Relaxed structures from a DFT study of O on N's site in BN (F-43m)

They can include metastable forms and reference structures, such as a clean host or a free molecule. Learned potentials proposed many of the starting structures, and made any amorphous part.

A periodic cell (B128N127O, charge -1), relaxed in DD-r2SCAN (22.4% exact exchange):
256
Lattice="-7.1836 7.1836 7.1836 7.1836 -7.1836 7.1836 7.1836 7.1836 -7.1836" pbc="T T T"
B 5.391 7.182 -5.39
N 4.49 4.491 -4.488
N 6.288 6.282 -4.495
N 4.494 8.08 -4.492
B 3.59 3.592 -3.581
B 5.388 5.384 -3.592
B 8.98 5.384 -3.599
B 3.595 7.184 -3.595
B 7.184 7.181 -3.596
N 4.472 2.711 -2.657
N 2.689 4.497 -2.689
N 6.284 4.493 -2.692
N 9.871 4.484 -2.706
N 4.49 6.287 -2.694
N 8.076 6.281 -2.706
N 2.7 8.084 -2.7
B 3.584 1.804 -1.786
B 7.178 1.791 -1.782
B 1.79 3.598 -1.79
B 5.38 3.597 -1.787
B 8.973 3.586 -1.802
B 3.589 5.392 -1.793
B 7.18 5.385 -1.799
B 1.8 7.192 -1.798
B 5.39 7.183 -1.798
B 3.604 8.984 -1.81
N 4.483 0.9 -0.888
N 8.086 0.895 -0.889
N 11.674 0.897 -0.898
N 2.684 2.699 -0.888
N 6.282 2.698 -0.889
N 9.872 2.686 -0.904
N 4.486 4.499 -0.889
N 8.073 4.485 -0.904
N 2.691 6.293 -0.897
N 6.285 6.287 -0.898
N 0.911 8.102 -0.902
N 4.492 8.084 -0.901
N 2.712 9.885 -0.918
B 3.592 0.006 0.002
B 7.186 -0.002 0.003
B 10.78 -0.003 0.002
B 1.79 1.802 0.005
B 5.385 1.798 0.003
B 8.979 1.793 -0.001
B 3.586 3.598 0.005
B 7.18 3.592 -0.001
B 10.768 3.591 -0.009
B 1.786 5.396 0.006
B 5.385 5.393 0.002
B 8.978 5.381 -0.009
B 3.588 7.19 -0.003
B 1.823 8.992 -0.033
O 1.012 9.992 0.785
N 0.901 -0.895 0.894
N 4.494 -0.893 0.899
N 8.085 -0.9 0.901
N -0.898 0.899 0.897
N 2.692 0.901 0.901
N 6.285 0.898 0.9
N 9.881 0.896 0.899
N 0.894 2.697 0.901
N 4.487 2.698 0.901
N 8.075 2.688 0.897
N 11.672 2.693 0.894
N 2.69 4.495 0.902
N 6.283 4.494 0.899
N 9.854 4.467 0.89
N 0.892 6.294 0.901
N 4.485 6.293 0.899
N 8.08 6.285 0.894
N 2.683 8.101 0.892
N -0.879 11.663 0.892
B 3.602 -1.785 1.794
B 7.186 -1.796 1.799
B 10.779 -1.8 1.799
B 1.797 0.003 1.796
B 5.39 0.003 1.797
B 8.982 0 1.796
B -0.001 1.799 1.797
B 3.592 1.799 1.799
B 7.183 1.796 1.794
B 10.778 1.798 1.792
B 1.793 3.595 1.801
B 5.387 3.595 1.796
B 8.976 3.589 1.786
B -0.013 5.389 1.803
B 3.587 5.392 1.799
B 7.185 5.391 1.792
B 1.784 7.191 1.803
B 5.386 7.187 1.794
B 3.59 8.984 1.789
B -1.789 10.765 1.803
B 1.823 10.803 1.78
B 0.004 12.57 1.789
B -1.492 7.488 2.093
B -0.346 8.634 2.131
N 4.491 -2.692 2.691
N 8.081 -2.692 2.696
N 2.695 -0.897 2.691
N 6.287 -0.896 2.695
N 9.879 -0.897 2.694
N 0.898 0.898 2.693
N 4.491 0.9 2.695
N 8.084 0.899 2.692
N -0.896 2.693 2.694
N 2.696 2.694 2.696
N 6.286 2.696 2.692
N 9.879 2.693 2.689
N 0.902 4.487 2.699
N 4.49 4.492 2.694
N 8.08 4.491 2.689
N -0.867 6.247 2.738
N 2.695 6.286 2.695
N 6.284 6.29 2.691
N -2.733 8.113 2.738
N 0.929 8.052 2.732
N 4.486 8.084 2.689
N -0.928 9.909 2.732
N 2.684 9.882 2.673
N 0.902 11.664 2.673
B 7.182 -3.589 3.594
B 5.387 -1.794 3.594
B 8.978 -1.792 3.596
B 3.593 0 3.594
B 7.185 0.004 3.594
B -1.791 1.798 3.587
B 1.798 1.795 3.594
B 5.391 1.798 3.594
B 8.985 1.799 3.585
B 0.002 3.592 3.594
B 3.595 3.591 3.596
B 7.187 3.597 3.585
B -1.795 5.384 3.584
B 1.795 5.387 3.602
B 5.388 5.392 3.589
B 0.001 7.174 3.614
B 3.588 7.184 3.591
B -1.806 8.981 3.614
B 1.79 8.974 3.586
B 5.384 8.98 3.588
B -0.006 10.77 3.586
B 3.587 10.776 3.584
N 8.078 -4.486 4.493
N 6.284 -2.694 4.487
N 4.488 -0.899 4.486
N 8.082 -0.892 4.492
N -0.896 0.896 4.488
N 2.693 0.897 4.487
N 6.29 0.903 4.488
N -2.687 2.695 4.483
N 0.902 2.691 4.493
N 4.496 2.694 4.492
N 8.088 2.701 4.481
N -0.894 4.483 4.497
N 2.7 4.485 4.495
N 6.288 4.496 4.484
N -2.693 6.287 4.491
N 0.914 6.268 4.526
N 4.491 6.287 4.49
N -4.497 8.086 4.497
N -0.9 8.08 4.541
N 2.697 8.08 4.492
N 0.893 9.873 4.487
N 4.484 9.872 4.478
B 7.18 -5.383 5.389
B 5.378 -3.593 5.382
B 3.585 -1.802 5.384
B 7.174 -1.791 5.393
B 1.794 -0.009 5.382
B 5.387 0 5.394
B 0.004 1.793 5.389
B 3.597 1.786 5.393
B 7.191 1.803 5.382
B -1.788 3.592 5.385
B 1.802 3.586 5.394
B 5.396 3.596 5.385
B 8.989 3.602 5.369
B -3.585 5.395 5.379
B 0.007 5.38 5.398
B 3.596 5.385 5.391
B 7.187 5.401 5.374
B -1.795 7.185 5.401
B 1.8 7.176 5.397
B 5.387 7.186 5.386
B 3.588 8.976 5.384
N 8.078 -6.282 6.287
N 6.282 -4.489 6.283
N 4.482 -2.715 6.261
N 8.076 -2.688 6.289
N 2.672 -0.905 6.261
N 6.282 -0.898 6.278
N 0.898 0.895 6.283
N 4.489 0.895 6.278
N -0.895 2.691 6.287
N 2.699 2.689 6.289
N 6.305 2.707 6.282
N -2.687 4.493 6.283
N 0.903 4.481 6.296
N 4.497 4.488 6.287
N 8.089 4.509 6.266
N -4.487 6.293 6.283
N -0.896 6.28 6.296
N 2.703 6.282 6.294
N 6.288 6.288 6.283
B 7.183 -7.179 7.182
B 5.386 -5.384 7.183
B 7.173 -3.582 7.188
B 5.348 -1.781 7.197
B 0.003 -0.001 7.183
B 3.606 -0.039 7.197
B 7.172 0.01 7.177
B -1.792 1.796 7.182
B 1.805 1.786 7.188
B 5.397 1.785 7.177
B -3.578 3.6 7.174
B 0.006 3.587 7.188
B 3.6 3.583 7.189
B 7.195 3.619 7.151
B -5.38 5.402 7.174
B -1.79 5.389 7.185
B 1.801 5.383 7.189
B 5.394 5.384 7.18
N 4.412 -0.975 8.01
N 6.298 0.911 7.997
N 6.28 -2.693 8.082
N -0.898 0.899 8.081
N 2.694 0.892 8.082
N -2.691 2.697 8.077
N 0.9 2.691 8.085
N 4.497 2.688 8.084
N -4.472 4.508 8.074
N -0.895 4.488 8.085
N 2.699 4.486 8.085
N 4.497 6.281 8.082
B 3.602 -1.785 8.939
B 5.386 -3.583 8.976
B 1.804 -0.001 8.976
B 0.003 1.796 8.98
B 3.593 1.783 8.986
B -1.793 3.593 8.98
B 1.799 3.59 8.985
N 4.489 -2.696 9.871
N 2.691 -0.898 9.871
N 0.896 0.901 9.877
N -0.898 2.694 9.876
N 2.69 2.699 9.882
B 3.598 -3.585 10.762
B 1.802 -1.789 10.762
B 0.001 0.006 10.771
B 3.588 0.002 10.767
B 1.796 1.799 10.778
N 2.699 -2.688 11.665
N 0.898 -0.89 11.667
N -0.9 0.9 11.671
B 1.796 0.008 12.568

A periodic cell (B128N127O, charge +1), relaxed in r2SCAN:
256
Lattice="-7.2192 7.2192 7.2192 7.2192 -7.2192 7.2192 7.2192 7.2192 -7.2192" pbc="T T T"
B 7.221 5.422 -5.417
N 6.319 6.313 -4.515
N 4.513 8.119 -4.513
B 7.221 3.607 -3.601
B 5.416 5.412 -3.612
B 5.415 9.021 -3.611
N 8.12 2.707 -2.706
N 2.708 4.51 -2.709
N 6.319 4.508 -2.711
N 4.514 6.313 -2.71
N 2.708 8.119 -2.708
N 6.317 8.119 -2.709
N 4.51 9.924 -2.706
N 2.702 11.728 -2.703
B 3.606 1.802 -1.802
B 7.216 1.803 -1.799
B 10.826 1.808 -1.804
B 1.805 3.608 -1.805
B 5.414 3.607 -1.804
B 9.025 3.611 -1.799
B 3.612 5.409 -1.808
B 7.221 5.413 -1.804
B 1.812 7.21 -1.813
B 5.418 7.215 -1.808
B 3.618 9.016 -1.813
N 4.509 0.9 -0.9
N 8.119 0.902 -0.902
N 11.728 0.904 -0.904
N 2.706 2.706 -0.902
N 6.316 2.706 -0.902
N 9.925 2.708 -0.902
N 0.902 4.512 -0.902
N 4.513 4.51 -0.904
N 8.122 4.512 -0.902
N 2.708 6.315 -0.904
N 6.317 6.315 -0.904
N 0.905 8.128 -0.896
N 4.513 8.119 -0.904
N 2.7 9.923 -0.896
N 0.897 11.725 -0.896
B 3.607 0.001 0.003
B 7.217 -0.001 0.002
B 10.826 0.002 -0.002
B 1.803 1.806 0.001
B 5.412 1.804 0.002
B 9.023 1.805 0.001
B -0.001 3.609 0.001
B 3.609 3.608 0
B 7.218 3.609 0.001
B 1.806 5.409 -0.001
B 5.415 5.412 -0.002
B 0.002 7.211 0.003
B 3.618 7.21 -0.008
B 1.852 8.976 -0.048
N 0.901 -0.902 0.903
N 4.51 -0.904 0.905
N 8.12 -0.902 0.903
N 2.706 0.902 0.904
N 6.315 0.902 0.904
N 9.926 0.902 0.902
N 0.901 2.707 0.903
N 4.511 2.707 0.903
N 8.12 2.707 0.903
N -0.904 4.512 0.904
N 2.706 4.512 0.902
N 6.315 4.512 0.902
N 0.901 6.316 0.903
N 4.51 6.318 0.9
N -0.898 8.128 0.907
N 2.7 8.128 0.899
O 0.901 9.926 0.903
N -0.898 11.725 0.899
N 2.7 11.725 0.907
B 3.618 -1.796 1.814
B 7.22 -1.804 1.806
B 1.806 0.005 1.807
B 5.415 0.002 1.808
B 9.024 -0.001 1.804
B 12.634 0.001 1.802
B -0.001 1.806 1.805
B 3.609 1.806 1.806
B 7.218 1.805 1.804
B 10.828 1.804 1.804
B -1.807 3.608 1.806
B 1.803 3.609 1.805
B 5.412 3.61 1.804
B 9.023 3.609 1.804
B -0.003 5.409 1.807
B 3.607 5.414 1.802
B 7.217 5.415 1.804
B -1.815 7.21 1.814
B 1.801 7.211 1.802
B 5.414 7.22 1.802
B 3.616 9.027 1.802
B -0.049 8.976 1.854
B 1.852 10.877 1.854
N 4.513 -2.705 2.71
N 8.121 -2.707 2.708
N 2.708 -0.901 2.71
N 6.317 -0.901 2.71
N 9.927 -0.904 2.706
N 0.902 0.902 2.708
N 4.513 0.904 2.71
N 8.122 0.902 2.708
N -0.904 2.706 2.708
N 2.706 2.708 2.708
N 6.316 2.708 2.708
N 9.925 2.706 2.708
N -2.71 4.51 2.71
N 0.9 4.512 2.708
N 4.509 4.514 2.706
N 8.119 4.512 2.708
N -0.906 6.315 2.71
N 2.702 6.321 2.704
N 6.313 6.319 2.706
N -2.71 8.119 2.71
N 0.897 8.128 2.702
N 4.507 8.125 2.704
N -0.898 9.923 2.702
N 2.7 9.93 2.702
N -2.704 11.728 2.704
N 0.905 11.725 2.702
B 3.618 -3.601 3.619
B 7.22 -3.609 3.611
B 1.812 -1.796 3.619
B 5.418 -1.801 3.614
B 9.025 -1.807 3.608
B 0.002 0.001 3.609
B 3.612 0.005 3.614
B 7.221 0.001 3.609
B 10.832 -0.004 3.605
B 1.805 1.806 3.611
B 5.414 1.808 3.609
B 9.025 1.803 3.605
B -0.002 3.608 3.611
B 3.606 3.612 3.608
B 7.216 3.611 3.605
B 10.826 3.607 3.609
B -1.81 5.409 3.614
B 1.801 5.414 3.609
B 5.409 5.418 3.605
B 9.02 5.413 3.609
B -0.01 7.21 3.619
B 3.606 7.222 3.607
B 7.215 7.221 3.608
B -1.815 9.016 3.619
B 1.801 9.027 3.618
N 4.51 -4.51 4.511
N 8.12 -4.512 4.512
N 2.708 -2.705 4.514
N 6.317 -2.705 4.514
N 0.904 -0.904 4.511
N 4.514 -0.899 4.516
N 8.123 -0.901 4.514
N 2.708 0.904 4.514
N 6.319 0.906 4.516
N 0.901 2.707 4.512
N 4.512 2.71 4.514
N 8.12 2.707 4.512
N -0.906 4.51 4.514
N 2.704 4.514 4.511
N 6.313 4.514 4.511
N -2.712 6.313 4.516
N 0.899 6.318 4.511
N 4.507 6.32 4.509
N 8.118 6.316 4.514
N -4.515 8.119 4.514
N -0.906 8.119 4.514
N 2.702 8.125 4.509
N 6.313 8.123 4.511
N -2.707 9.924 4.511
B 7.217 -5.413 5.414
B 5.415 -3.607 5.417
B 3.612 -1.801 5.42
B 7.221 -1.805 5.416
B 1.806 0.002 5.417
B 5.416 0.003 5.418
B 0.001 1.804 5.414
B 3.608 1.808 5.416
B 7.221 1.808 5.407
B -1.805 3.607 5.416
B 1.802 3.611 5.414
B 5.404 3.618 5.406
B 9.02 3.607 5.407
B -3.613 5.412 5.418
B -0.004 5.412 5.417
B 3.603 5.418 5.411
B 7.21 5.424 5.406
B -1.81 7.215 5.42
B 1.801 7.22 5.416
B 5.409 7.224 5.411
N 8.119 -6.317 6.317
N 6.315 -4.511 6.317
N 4.513 -2.705 6.319
N 2.708 -0.901 6.319
N 6.319 -0.898 6.321
N 0.902 0.902 6.317
N 4.515 0.906 6.321
N -0.904 2.706 6.317
N 2.706 2.708 6.317
N 6.322 2.711 6.323
N -2.712 4.508 6.321
N 0.9 4.512 6.317
N 4.509 4.514 6.315
N -4.517 6.313 6.321
N -0.906 6.315 6.319
N 2.704 6.319 6.315
N 6.313 6.319 6.315
B 7.216 -7.214 7.218
B 5.412 -5.413 7.219
B 3.609 -3.609 7.221
B 1.805 -1.804 7.221
B 5.414 -1.805 7.223
B 0.001 -0.001 7.219
B 3.608 0.001 7.223
B -1.801 1.803 7.218
B 1.803 1.805 7.22
B 5.405 1.808 7.223
B -3.603 3.607 7.223
B 0 3.609 7.22
B 3.603 3.611 7.218
B 7.17 3.658 7.171
B -5.418 5.422 7.223
B -1.805 5.413 7.223
B 1.802 5.415 7.219
B 5.404 5.424 7.211
N 6.316 -6.317 8.121
N 4.511 -4.512 8.122
N 2.706 -2.707 8.123
N 0.901 -0.902 8.122
N 4.512 -0.901 8.125
N -0.904 0.902 8.121
N 2.706 0.902 8.123
N -2.708 2.707 8.122
N 0.901 2.707 8.122
N 4.51 2.707 8.122
N -0.904 4.512 8.123
N 2.706 4.512 8.121
N 4.512 6.316 8.12
B 3.606 -1.807 9.027
B 1.802 -0.001 9.025
B 0 1.805 9.024
B 3.603 1.803 9.026
B -1.801 3.611 9.026
B 1.803 3.609 9.024
B 5.405 3.607 9.022
B 3.608 5.413 9.022
N 2.704 -0.904 9.929
N 0.9 0.902 9.927
N -0.904 2.708 9.927
N 2.706 2.706 9.927
B 3.604 -0.004 10.833
B -1.805 1.808 10.828
B 1.802 1.804 10.83
B 3.608 3.607 10.828
B 1.801 0.001 12.635

A periodic cell (B128N127O, charge -1), relaxed in r2SCAN:
256
Lattice="-7.2192 7.2192 7.2192 7.2192 -7.2192 7.2192 7.2192 7.2192 -7.2192" pbc="T T T"
B 5.418 7.218 -5.416
N 4.512 4.513 -4.51
N 6.319 6.313 -4.517
N 4.516 8.12 -4.515
B 3.608 3.609 -3.599
B 5.415 5.411 -3.61
B 9.025 5.41 -3.617
B 3.613 7.22 -3.613
B 7.219 7.216 -3.614
N 4.493 2.724 -2.67
N 2.702 4.519 -2.702
N 6.315 4.515 -2.706
N 9.92 4.506 -2.719
N 4.512 6.318 -2.707
N 8.116 6.312 -2.719
N 2.713 8.125 -2.714
B 3.601 1.813 -1.794
B 7.213 1.799 -1.791
B 1.798 3.616 -1.798
B 5.406 3.614 -1.796
B 9.017 3.603 -1.811
B 3.607 5.419 -1.801
B 7.215 5.411 -1.809
B 1.809 7.228 -1.807
B 5.417 7.219 -1.806
B 3.622 9.028 -1.819
N 4.506 0.905 -0.892
N 8.126 0.899 -0.894
N 11.732 0.902 -0.903
N 2.697 2.713 -0.892
N 6.313 2.712 -0.894
N 9.921 2.699 -0.909
N 4.508 4.522 -0.894
N 8.113 4.507 -0.909
N 2.705 6.324 -0.901
N 6.316 6.318 -0.903
N 0.916 8.142 -0.907
N 4.514 8.124 -0.906
N 2.726 9.934 -0.923
B 3.61 0.006 0.002
B 7.221 -0.003 0.003
B 10.834 -0.003 0.002
B 1.799 1.811 0.005
B 5.411 1.807 0.003
B 9.023 1.801 -0.001
B 3.604 3.616 0.005
B 7.215 3.609 -0.001
B 10.821 3.608 -0.009
B 1.795 5.423 0.006
B 5.411 5.42 0.002
B 9.022 5.407 -0.009
B 3.605 7.226 -0.003
B 1.833 9.035 -0.034
O 1.015 10.039 0.791
N 0.905 -0.899 0.898
N 4.516 -0.897 0.904
N 8.125 -0.905 0.906
N -0.902 0.903 0.902
N 2.705 0.906 0.906
N 6.316 0.903 0.905
N 9.93 0.9 0.903
N 0.899 2.71 0.906
N 4.509 2.711 0.906
N 8.115 2.701 0.902
N 11.73 2.706 0.899
N 2.703 4.518 0.906
N 6.314 4.516 0.903
N 9.903 4.489 0.894
N 0.896 6.325 0.905
N 4.507 6.325 0.903
N 8.12 6.316 0.899
N 2.696 8.141 0.897
N -0.883 11.72 0.897
B 3.62 -1.794 1.803
B 7.221 -1.804 1.808
B 10.832 -1.809 1.808
B 1.806 0.003 1.805
B 5.417 0.003 1.806
B 9.027 0 1.805
B -0.001 1.808 1.806
B 3.609 1.808 1.808
B 7.219 1.805 1.803
B 10.832 1.807 1.801
B 1.802 3.613 1.811
B 5.414 3.613 1.805
B 9.021 3.607 1.794
B -0.014 5.416 1.812
B 3.605 5.418 1.808
B 7.221 5.418 1.801
B 1.793 7.227 1.812
B 5.412 7.223 1.803
B 3.607 9.029 1.798
B -1.798 10.818 1.812
B 1.833 10.858 1.79
B 0.004 12.632 1.798
B -1.505 7.52 2.098
B -0.348 8.677 2.139
N 4.513 -2.705 2.704
N 8.121 -2.705 2.71
N 2.708 -0.901 2.704
N 6.318 -0.9 2.708
N 9.928 -0.902 2.708
N 0.903 0.902 2.706
N 4.514 0.904 2.708
N 8.124 0.904 2.706
N -0.9 2.706 2.707
N 2.709 2.708 2.71
N 6.317 2.71 2.706
N 9.928 2.706 2.702
N 0.907 4.509 2.712
N 4.512 4.515 2.708
N 8.12 4.514 2.702
N 2.708 6.317 2.709
N 6.315 6.321 2.704
N 0.932 8.092 2.745
N 4.508 8.124 2.702
N 2.697 9.93 2.686
N -0.932 9.957 2.745
N 0.906 11.721 2.686
N -0.871 6.278 2.751
N -2.747 8.153 2.751
B 7.217 -3.607 3.612
B 5.414 -1.803 3.612
B 9.023 -1.801 3.614
B 3.611 0 3.612
B 7.221 0.004 3.611
B -1.799 1.806 3.605
B 1.807 1.803 3.612
B 5.418 1.807 3.611
B 9.029 1.809 3.602
B 0.002 3.61 3.612
B 3.613 3.609 3.614
B 7.222 3.615 3.602
B -1.803 5.41 3.601
B 1.804 5.413 3.621
B 5.415 5.419 3.606
B 0 7.21 3.632
B 3.605 7.22 3.609
B -1.815 9.025 3.632
B 1.798 9.018 3.603
B 5.411 9.025 3.605
B -0.007 10.822 3.603
B 3.605 10.83 3.602
N 8.118 -4.508 4.515
N 6.315 -2.707 4.509
N 4.51 -0.904 4.508
N 8.122 -0.896 4.514
N -0.9 0.901 4.51
N 2.707 0.901 4.509
N 6.322 0.908 4.51
N -2.7 2.708 4.505
N 0.906 2.704 4.515
N 4.518 2.708 4.514
N 8.128 2.714 4.503
N -0.898 4.505 4.52
N 2.714 4.507 4.517
N 6.319 4.519 4.506
N -2.706 6.319 4.513
N 0.919 6.299 4.549
N 4.513 6.318 4.512
N -4.52 8.126 4.52
N 2.71 8.12 4.514
N 0.897 9.922 4.509
N 4.506 9.921 4.5
N -0.905 8.12 4.564
B 7.215 -5.409 5.415
B 5.404 -3.611 5.409
B 3.603 -1.811 5.411
B 7.209 -1.799 5.42
B 1.803 -0.009 5.409
B 5.414 0 5.42
B 0.005 1.802 5.415
B 3.615 1.795 5.42
B 7.227 1.813 5.408
B -1.797 3.61 5.412
B 1.811 3.604 5.421
B 5.422 3.614 5.412
B 9.034 3.62 5.395
B -3.603 5.422 5.406
B 0.007 5.406 5.425
B 3.614 5.412 5.418
B 7.223 5.428 5.4
B -1.804 7.221 5.428
B 1.809 7.211 5.424
B 5.414 7.222 5.413
B 3.605 9.021 5.411
N 8.118 -6.313 6.318
N 6.313 -4.511 6.315
N 4.504 -2.728 6.293
N 8.116 -2.701 6.32
N 2.686 -0.91 6.293
N 6.313 -0.902 6.309
N 0.903 0.899 6.315
N 4.512 0.899 6.309
N -0.899 2.704 6.318
N 2.713 2.702 6.32
N 6.337 2.721 6.312
N -2.701 4.515 6.314
N 0.908 4.503 6.327
N 4.519 4.51 6.318
N 8.129 4.531 6.297
N -4.509 6.324 6.314
N -0.9 6.311 6.327
N 2.716 6.313 6.325
N 6.319 6.319 6.314
B 7.219 -7.214 7.217
B 5.412 -5.411 7.218
B 7.208 -3.6 7.223
B 5.374 -1.789 7.233
B 0.003 -0.001 7.218
B 3.625 -0.039 7.233
B 7.208 0.01 7.212
B -1.801 1.805 7.217
B 1.814 1.794 7.223
B 5.424 1.794 7.212
B -3.595 3.618 7.21
B 0.006 3.604 7.224
B 3.618 3.6 7.225
B 7.23 3.638 7.185
B -5.407 5.429 7.21
B -1.799 5.415 7.221
B 1.811 5.409 7.225
B 5.421 5.411 7.216
N 6.329 0.916 8.036
N 6.31 -2.706 8.122
N 4.435 -0.979 8.05
N -0.902 0.903 8.121
N 2.708 0.897 8.122
N -2.704 2.71 8.117
N 0.905 2.704 8.125
N 4.52 2.701 8.124
N -4.494 4.53 8.114
N -0.9 4.511 8.125
N 2.712 4.508 8.126
N 4.519 6.312 8.122
B 5.413 -3.601 9.021
B 3.621 -1.793 8.983
B 1.813 -0.001 9.021
B 0.003 1.805 9.025
B 3.61 1.792 9.032
B -1.802 3.611 9.024
B 1.808 3.607 9.03
N 4.512 -2.709 9.92
N 2.705 -0.902 9.92
N 0.901 0.905 9.926
N -0.903 2.708 9.925
N 2.704 2.712 9.932
B 3.616 -3.602 10.815
B 1.812 -1.798 10.815
B 0.001 0.006 10.824
B 3.605 0.003 10.82
B 1.805 1.808 10.832
N 2.713 -2.701 11.722
N 0.903 -0.895 11.724
N -0.905 0.905 11.729
B 1.805 0.009 12.631
